Relaxed structures: P-4m2 InGaP2(100) [zincblende (110)] on P42/mnm SnO2(110)

3 cells of InGaP2(100) on 3 of SnO2(110), with [011] along [1-10]; the film is strained by −1.7% and −3.7% in the plane and +2.2% along its normal. The learned potential PET-MAD placed the film on the substrate, for up to three pairs of terminations. DFT then relaxed up to 6 Å on each side of the interface, with the rest of the substrate held and the rest of the film rigid, and the same atoms of each slab alone.

The interface (18 Ga, 18 In, 72 O, 36 P and 36 Sn atoms), relaxed in r2SCAN+rVV10:
180
Lattice="0 6.7203 0 -9.6145 0 0 0 0 57.6" pbc="T T F"
O -6.411 0 7.096
O -3.206 0 7.096
O -0.001 0 7.096
O -8.012 2.111 8.27
O -4.807 2.111 8.27
O -1.602 2.111 8.27
O -8.013 4.6 8.267
O -4.808 4.6 8.267
O -1.603 4.6 8.267
Sn -8.012 6.716 8.262
Sn -4.808 6.716 8.262
Sn -1.603 6.716 8.262
Sn -6.411 3.356 8.532
Sn -3.206 3.356 8.532
Sn -0.001 3.356 8.532
O -9.613 6.716 9.709
O -6.408 6.716 9.709
O -3.203 6.716 9.709
O -6.41 3.359 10.525
O -3.205 3.359 10.525
O -0.001 3.359 10.525
O -8.012 1.313 11.803
O -4.807 1.313 11.803
O -1.602 1.313 11.803
Sn -8.012 3.358 11.845
Sn -4.808 3.358 11.845
Sn -1.603 3.358 11.845
O -8.012 5.403 11.804
O -4.807 5.403 11.804
O -1.603 5.403 11.804
Sn -6.41 6.718 11.756
Sn -3.205 6.718 11.756
Sn 0 6.718 11.756
O -6.41 3.36 13.102
O -3.205 3.36 13.102
O 0 3.36 13.102
O -6.41 0 13.85
O -3.205 0 13.85
O 0 0 13.85
Sn -8.012 0 15.156
Sn -4.807 0 15.156
Sn -1.602 0 15.156
O -8.012 2.054 15.156
O -4.807 2.054 15.156
O -1.602 2.054 15.156
Sn -6.41 3.36 15.156
Sn -3.205 3.36 15.156
Sn 0 3.36 15.156
O -8.012 4.666 15.156
O -4.807 4.666 15.156
O -1.602 4.666 15.156
O -6.41 0 16.462
O -3.205 0 16.462
O 0 0 16.462
O -6.41 3.36 17.21
O -3.205 3.36 17.21
O 0 3.36 17.21
Sn -6.41 0 18.516
Sn -3.205 0 18.516
Sn 0 0 18.516
O -8.012 1.306 18.516
O -4.807 1.306 18.516
O -1.602 1.306 18.516
Sn -8.012 3.36 18.516
Sn -4.807 3.36 18.516
Sn -1.602 3.36 18.516
O -8.012 5.414 18.516
O -4.807 5.414 18.516
O -1.602 5.414 18.516
O -6.41 3.36 19.822
O -3.205 3.36 19.822
O 0 3.36 19.822
O -6.41 0 20.57
O -3.205 0 20.57
O 0 0 20.57
Sn -9.604 3.358 21.837
O -8.014 4.672 21.844
Sn -8.012 0.005 21.87
Sn -4.799 0 21.893
Sn -1.605 0.003 21.905
O -7.999 2.058 21.85
O -4.821 2.059 21.891
O -1.605 2.062 21.879
Sn -6.415 3.374 21.862
Sn -3.214 3.356 21.86
O -4.805 4.664 21.863
O -1.606 4.66 21.912
O -9.601 0.02 23.19
O -3.205 0.018 23.224
O -6.412 6.683 23.175
O -3.249 3.346 23.921
O -9.558 3.353 23.861
O -6.453 3.42 23.924
Sn -1.577 3.437 25.042
O -7.955 1.324 25.143
O -4.793 5.323 25.146
O -4.855 1.306 25.176
O -1.572 1.402 25.181
Sn -4.883 3.316 25.214
Sn -8.023 3.38 25.231
O -1.55 5.471 25.182
Sn -6.393 6.634 25.221
Sn -3.181 0.049 25.334
Sn -9.596 0.095 25.263
O -8.048 5.432 25.264
O -0.057 3.651 26.423
O -3.19 3.288 26.519
O -6.495 3.135 26.645
P -5.996 6.426 27.795
P -9.253 1.139 27.887
Ga -3.625 6.239 27.912
Ga -6.95 1.817 28.047
P -2.849 3.948 28.005
Ga -0.552 3.291 28.197
In -6.922 5.112 29.776
In -0.516 0.225 30.021
P -2.999 0.296 30.038
In -3.774 2.657 29.978
P -9.38 4.577 30.01
P -6.249 2.717 30.075
P -9.283 1.519 32.006
Ga -6.947 1.57 32.029
P -2.865 3.836 32.007
Ga -3.761 6.006 32.029
P -6.11 6.109 31.967
Ga -0.51 3.696 32.057
P -3.022 0.278 34.052
In -0.533 0.415 34.053
P -6.227 2.518 34.052
In -3.738 2.655 34.053
P -9.432 4.759 34.052
In -6.943 4.896 34.053
Ga -6.937 1.52 36.088
P -9.282 1.587 36.089
P -2.872 3.827 36.089
Ga -0.528 3.76 36.088
Ga -3.732 6 36.088
P -6.077 6.067 36.089
P -3.022 0.278 38.123
In -0.533 0.415 38.124
P -6.227 2.518 38.123
In -3.738 2.655 38.124
P -9.432 4.759 38.123
In -6.943 4.896 38.124
Ga -6.937 1.52 40.159
P -9.282 1.587 40.16
P -2.872 3.827 40.16
Ga -0.528 3.76 40.159
Ga -3.732 6 40.159
P -6.077 6.067 40.16
P -3.022 0.278 42.194
In -0.533 0.415 42.195
P -6.227 2.518 42.194
In -3.738 2.655 42.195
P -9.432 4.759 42.194
In -6.943 4.896 42.195
Ga -6.937 1.52 44.23
P -9.282 1.587 44.231
P -2.872 3.827 44.231
Ga -0.528 3.76 44.23
Ga -3.732 6 44.23
P -6.077 6.067 44.231
In -0.542 0.402 46.241
In -3.747 2.642 46.241
In -6.952 4.882 46.241
P -3.035 0.255 46.274
P -6.24 2.495 46.274
P -9.445 4.735 46.274
Ga -6.934 1.515 48.349
P -9.287 1.572 48.3
P -2.877 3.812 48.3
Ga -0.525 3.755 48.349
Ga -3.73 5.995 48.349
P -6.082 6.052 48.3
In -0.765 0.089 49.955
In -3.969 2.329 49.955
In -7.174 4.569 49.955
P -3.157 0.079 50.521
P -6.362 2.319 50.521
P -9.567 4.559 50.521

The strained slab of P-4m2 InGaP2(100) [zincblende (110)] alone (18 Ga, 18 In and 36 P atoms), relaxed in r2SCAN+rVV10:
72
Lattice="0 6.7203 0 -9.6145 0 0 0 0 36" pbc="T T F"
P -9.342 1.519 6.55
P -2.932 3.76 6.55
P -6.137 6 6.55
Ga -7.143 1.247 7.29
Ga -0.734 3.487 7.29
Ga -3.939 5.727 7.29
In -0.502 0.464 8.752
In -3.707 2.704 8.752
In -6.912 4.944 8.751
P -2.995 0.318 8.964
P -6.2 2.558 8.964
P -9.405 4.798 8.964
P -9.29 1.593 10.887
P -2.88 3.833 10.887
P -6.085 6.073 10.887
Ga -6.937 1.538 10.971
Ga -0.528 3.778 10.971
Ga -3.733 6.018 10.971
P -3.008 0.307 12.965
In -0.519 0.444 12.967
P -6.213 2.547 12.965
In -3.724 2.684 12.967
P -9.418 4.787 12.965
In -6.929 4.924 12.967
Ga -6.923 1.548 15.001
P -9.268 1.615 15.002
Ga -0.514 3.788 15.001
P -2.858 3.855 15.002
Ga -3.718 6.028 15.001
P -6.063 6.095 15.002
P -3.008 0.307 17.037
In -0.519 0.444 17.038
P -6.213 2.547 17.037
In -3.724 2.684 17.038
P -9.418 4.787 17.037
In -6.929 4.924 17.038
Ga -6.923 1.548 19.072
P -9.268 1.615 19.073
Ga -0.514 3.788 19.072
P -2.858 3.855 19.073
Ga -3.718 6.028 19.072
P -6.063 6.095 19.073
P -3.008 0.307 21.108
In -0.519 0.444 21.109
P -6.213 2.547 21.108
In -3.724 2.684 21.109
P -9.418 4.787 21.108
In -6.929 4.924 21.109
Ga -6.923 1.548 23.143
P -9.268 1.615 23.144
Ga -0.514 3.788 23.143
P -2.858 3.855 23.144
Ga -3.718 6.028 23.143
P -6.063 6.095 23.144
P -3.021 0.283 25.187
In -0.528 0.431 25.154
P -6.226 2.523 25.187
In -3.733 2.671 25.154
P -9.431 4.763 25.187
In -6.938 4.911 25.154
P -9.273 1.601 27.213
P -2.864 3.841 27.213
P -6.068 6.081 27.213
Ga -6.92 1.543 27.262
Ga -0.511 3.783 27.262
Ga -3.716 6.023 27.262
In -0.751 0.117 28.868
In -3.955 2.358 28.868
In -7.16 4.598 28.868
P -3.143 0.107 29.435
P -6.348 2.347 29.435
P -9.553 4.588 29.435

The interface (18 Ga, 18 In, 72 O, 36 P and 36 Sn atoms), relaxed in r2SCAN+rVV10:
180
Lattice="0 6.7203 0 -9.6145 0 0 0 0 57.6" pbc="T T F"
O -6.411 0 6.965
O -3.206 0 6.965
O -0.001 0 6.965
O -8.012 2.111 8.138
O -4.807 2.111 8.138
O -1.602 2.111 8.138
O -8.013 4.6 8.136
O -4.808 4.6 8.136
O -1.603 4.6 8.136
Sn -8.012 6.716 8.13
Sn -4.808 6.716 8.13
Sn -1.603 6.716 8.13
Sn -6.411 3.356 8.401
Sn -3.206 3.356 8.401
Sn -0.001 3.356 8.401
O -9.613 6.716 9.578
O -6.408 6.716 9.578
O -3.203 6.716 9.578
O -6.41 3.359 10.394
O -3.205 3.359 10.394
O -0.001 3.359 10.394
Sn -6.41 6.718 11.624
Sn -3.205 6.718 11.624
Sn 0 6.718 11.624
O -8.012 1.313 11.671
O -4.807 1.313 11.671
O -1.602 1.313 11.671
Sn -8.012 3.358 11.714
Sn -4.808 3.358 11.714
Sn -1.603 3.358 11.714
O -8.012 5.403 11.672
O -4.807 5.403 11.672
O -1.603 5.403 11.672
O -6.41 3.36 12.97
O -3.205 3.36 12.97
O 0 3.36 12.97
O -6.41 0 13.718
O -3.205 0 13.718
O 0 0 13.718
Sn -8.012 0 15.024
Sn -4.807 0 15.024
Sn -1.602 0 15.024
O -8.012 2.054 15.024
O -4.807 2.054 15.024
O -1.602 2.054 15.024
Sn -6.41 3.36 15.024
Sn -3.205 3.36 15.024
Sn 0 3.36 15.024
O -8.012 4.666 15.024
O -4.807 4.666 15.024
O -1.602 4.666 15.024
O -6.41 0 16.331
O -3.205 0 16.331
O 0 0 16.331
O -6.41 3.36 17.078
O -3.205 3.36 17.078
O 0 3.36 17.078
Sn -6.41 0 18.385
Sn -3.205 0 18.385
Sn 0 0 18.385
O -8.012 1.306 18.385
O -4.807 1.306 18.385
O -1.602 1.306 18.385
Sn -8.012 3.36 18.385
Sn -4.807 3.36 18.385
Sn -1.602 3.36 18.385
O -8.012 5.414 18.385
O -4.807 5.414 18.385
O -1.602 5.414 18.385
O -6.41 3.36 19.691
O -3.205 3.36 19.691
O 0 3.36 19.691
O -6.41 0 20.439
O -3.205 0 20.439
O 0 0 20.439
Sn -4.803 0.006 21.742
O -8.02 2.064 21.742
O -4.796 2.057 21.71
Sn -6.401 3.36 21.707
Sn -3.208 3.372 21.729
Sn -0.007 3.361 21.746
O -4.808 4.674 21.709
O -1.595 4.668 21.74
Sn -8.014 0.007 21.762
Sn -1.601 0.003 21.765
O -1.607 2.061 21.756
O -8.02 4.666 21.778
O -9.613 0.029 23.083
O -6.396 0.027 23.051
O -3.212 6.704 23.058
O -6.362 3.343 23.718
O -0.034 3.341 23.834
O -3.235 3.402 23.769
O -7.958 1.39 25.037
Sn -7.971 3.421 24.968
O -1.601 5.345 25.01
Sn -6.396 0.075 25.114
O -4.764 1.311 25.119
O -1.683 1.311 25.08
Sn -1.677 3.333 25.111
Sn -4.809 3.384 25.065
O -4.844 5.442 25.109
O -7.954 5.458 25.059
Sn -3.194 6.631 25.126
Sn -9.595 0.059 25.164
O -6.423 3.596 26.265
O -3.272 3.243 26.441
O -9.608 3.275 26.498
P -2.861 6.235 27.824
P -6.154 1.061 27.93
In -0.354 6.388 27.866
In -3.736 1.826 28.038
P -9.314 3.935 28.016
In -6.884 3.409 28.298
Ga -3.607 5.186 29.872
Ga -6.831 0.368 30.033
P -9.169 0.619 30.016
Ga -0.458 2.783 29.977
P -2.784 2.998 30
P -5.939 4.932 30.024
P -6.117 1.457 32.022
In -3.639 1.733 32.001
P -9.331 3.785 32.01
P -2.944 6.065 31.999
In -0.462 6.161 32.025
In -6.834 3.834 32.08
Ga -6.838 0.543 34.058
P -9.182 0.61 34.059
P -2.773 2.85 34.059
Ga -0.428 2.783 34.058
Ga -3.633 5.023 34.058
P -5.977 5.09 34.059
P -6.128 1.541 36.093
In -3.639 1.678 36.094
P -9.332 3.782 36.093
In -6.844 3.918 36.094
P -2.923 6.022 36.093
In -0.434 6.159 36.094
Ga -6.838 0.543 38.129
P -9.182 0.61 38.13
P -2.773 2.85 38.13
Ga -0.428 2.783 38.129
Ga -3.633 5.023 38.129
P -5.977 5.09 38.13
P -6.128 1.541 40.164
In -3.639 1.678 40.166
P -9.332 3.782 40.164
In -6.844 3.918 40.166
P -2.923 6.022 40.164
In -0.434 6.159 40.166
Ga -6.838 0.543 42.2
P -9.182 0.61 42.201
P -2.773 2.85 42.201
Ga -0.428 2.783 42.2
Ga -3.633 5.023 42.2
P -5.977 5.09 42.201
P -6.128 1.541 44.236
In -3.639 1.678 44.237
P -9.332 3.782 44.236
In -6.844 3.918 44.237
P -2.923 6.022 44.236
In -0.434 6.159 44.237
Ga -6.851 0.529 46.23
Ga -0.441 2.769 46.23
Ga -3.646 5.009 46.23
P -9.201 0.588 46.304
P -2.791 2.828 46.304
P -5.996 5.068 46.304
P -6.116 1.546 48.236
P -9.321 3.786 48.236
P -2.912 6.027 48.236
In -3.623 1.69 48.434
In -6.828 3.93 48.434
In -0.419 6.17 48.434
Ga -7.051 0.251 49.92
Ga -0.642 2.491 49.92
Ga -3.846 4.731 49.92
P -9.257 0.513 50.638
P -2.847 2.753 50.638
P -6.052 4.993 50.638

The strained slab of P-4m2 InGaP2(100) [zincblende (110)] alone (18 Ga, 18 In and 36 P atoms), relaxed in r2SCAN+rVV10:
72
Lattice="0 6.7203 0 -9.6145 0 0 0 0 36" pbc="T T F"
P -6.247 1.375 6.563
P -9.451 3.615 6.563
P -3.041 5.856 6.563
In -3.847 1.393 7.114
In -7.052 3.634 7.113
In -0.642 5.873 7.114
Ga -6.814 0.587 8.728
Ga -0.405 2.827 8.728
Ga -3.609 5.067 8.728
P -9.171 0.637 8.78
P -2.761 2.877 8.78
P -5.966 5.117 8.78
P -6.125 1.552 10.81
In -3.631 1.7 10.836
P -9.329 3.792 10.81
In -6.836 3.94 10.835
P -2.92 6.032 10.81
In -0.426 6.18 10.835
P -9.168 0.644 12.856
Ga -6.823 0.577 12.856
Ga -0.414 2.817 12.856
P -2.758 2.884 12.856
P -5.963 5.124 12.856
Ga -3.618 5.057 12.856
P -6.113 1.576 14.891
In -3.624 1.713 14.892
P -9.318 3.816 14.891
In -6.829 3.953 14.892
P -2.908 6.056 14.891
In -0.419 6.193 14.892
P -9.168 0.644 16.927
Ga -6.823 0.577 16.927
Ga -0.414 2.817 16.927
P -2.758 2.884 16.927
P -5.963 5.124 16.927
Ga -3.618 5.057 16.927
P -6.113 1.576 18.962
In -3.624 1.713 18.963
P -9.318 3.816 18.962
In -6.829 3.953 18.963
P -2.908 6.056 18.962
In -0.419 6.193 18.963
P -9.168 0.644 20.998
Ga -6.823 0.577 20.998
Ga -0.414 2.817 20.998
P -2.758 2.884 20.998
P -5.963 5.124 20.998
Ga -3.618 5.057 20.998
P -6.113 1.576 23.033
In -3.624 1.713 23.034
P -9.318 3.816 23.033
In -6.829 3.953 23.034
P -2.908 6.056 23.033
In -0.419 6.193 23.034
Ga -6.836 0.563 25.027
Ga -0.426 2.804 25.027
Ga -3.631 5.044 25.027
P -9.186 0.622 25.101
P -2.776 2.862 25.101
P -5.981 5.103 25.101
P -6.102 1.581 27.034
P -9.306 3.821 27.034
P -2.897 6.061 27.034
In -3.609 1.724 27.232
In -6.814 3.965 27.232
In -0.404 6.205 27.232
Ga -7.037 0.285 28.718
Ga -0.627 2.525 28.718
Ga -3.832 4.765 28.718
P -9.242 0.548 29.436
P -2.833 2.788 29.436
P -6.037 5.028 29.436
